Relaxed surfaces of AlPd5Ag4 (Cmmm)

Miller indices refer to the conventional cell with roughly a = 4.0 Å, b = 19.4 Å, c = 4.0 Å. A slab's termination, or an adsorbate's site, needn't be the most stable one. Unless it was free, the lattice is the bulk crystal's, which may come from another functional.

A (010) slab (4 Ag, 1 Al and 5 Pd atoms), relaxed in r2SCAN:
10
Lattice="4.0777 0 0 0 4.0648 0 0 0 21.808" pbc="T T F"
Ag 0 0 7.23
Ag 2.039 2.032 7.22
Pd 2.039 0 9.165
Pd 0 2.032 9.168
Al 0 0 10.904
Pd 2.039 2.032 10.904
Pd 2.039 0 12.643
Pd 0 2.032 12.64
Ag 0 0 14.578
Ag 2.039 2.032 14.588

A (010) slab with O added as an adsorbate (8 Ag, 2 Al, 1 O and 10 Pd atoms), relaxed in r2SCAN with the first 12 atoms held:
21
Lattice="4.0777 4.0648 0 -4.0777 4.0648 0 0 0 21.808" pbc="T T F"
Ag 0 0 5.98
Ag -2.039 2.032 5.97
Ag 2.039 2.032 5.97
Ag 0 4.065 5.98
Pd 0 2.032 7.918
Pd -2.039 4.065 7.915
Pd 2.039 4.065 7.915
Pd 0 6.097 7.918
Al 0 0 9.654
Pd -2.039 2.032 9.654
Pd 2.039 2.032 9.654
Al 0 4.065 9.654
Pd 0 2.032 11.343
Pd -2.039 4.065 11.364
Pd 2.039 4.065 11.364
Pd 0 6.097 11.439
Ag 0 4.116 13.356
Ag -2.016 6.097 13.362
Ag 2.016 6.097 13.362
Ag 0 8.079 13.356
O 0 2.032 14.155
